Relaxed structures: Fm-3m Pd(100) on Fm-3m HoS(100)

2 cells of Pd(100) on 1 of HoS(100), with [010] along [011]; the film is strained by −1.0% and −1.0% in the plane and +1.6% along its normal. The learned potential PET-MAD placed the film on the substrate, for up to three pairs of terminations. DFT then relaxed up to 6 Å on each side of the interface, with the rest of the substrate held and the rest of the film rigid, and the same atoms of each slab alone.

The interface (5 Ho, 12 Pd and 5 S atoms), relaxed in r2SCAN+rVV10:
22
Lattice="3.8588 0 0 0 3.8588 0 0 0 38.4" pbc="T T F"
S 1.929 1.932 7.198
Ho 0 0.002 7.513
S 3.858 0.001 10.147
Ho 1.929 1.929 10.075
Ho 0 0 12.864
S 1.929 1.929 12.864
S 3.857 0.002 15.63
Ho 1.928 1.931 15.601
S 1.926 1.932 18.246
Ho 3.855 0.003 19.199
Pd 1.92 0.003 21.308
Pd 3.849 1.933 21.308
Pd 3.849 0.004 23.336
Pd 1.92 1.933 23.312
Pd 1.919 0.004 25.313
Pd 3.849 1.933 25.313
Pd 3.849 0.004 27.28
Pd 1.919 1.933 27.28
Pd 1.919 0.002 29.243
Pd 3.848 1.932 29.243
Pd 3.848 0.002 31.193
Pd 1.918 1.931 31.193

The slab of Fm-3m HoS(100) alone (5 Ho and 5 S atoms), relaxed in r2SCAN+rVV10:
10
Lattice="3.8588 0 0 0 3.8588 0 0 0 25.6" pbc="T T F"
S 1.929 1.932 7.136
Ho 0 0.002 7.451
Ho 1.929 1.929 10.013
S 3.858 0.001 10.085
Ho 0 0 12.803
S 1.929 1.929 12.803
S 0.001 3.858 15.47
Ho 1.93 1.929 15.55
Ho 0.001 3.858 18.04
S 1.93 1.929 18.398

The strained slab of Fm-3m Pd(100) alone (12 Pd atoms), relaxed in r2SCAN+rVV10:
12
Lattice="3.8588 0 0 0 3.8588 0 0 0 23.04" pbc="T T F"
Pd 1.919 0.005 6.598
Pd 3.847 1.935 6.598
Pd 3.848 0.005 8.564
Pd 1.918 1.935 8.563
Pd 1.918 0.006 10.536
Pd 3.848 1.935 10.536
Pd 3.847 0.006 12.499
Pd 1.918 1.935 12.499
Pd 1.917 0.005 14.463
Pd 3.847 1.934 14.463
Pd 3.846 0.004 16.413
Pd 1.917 1.933 16.413
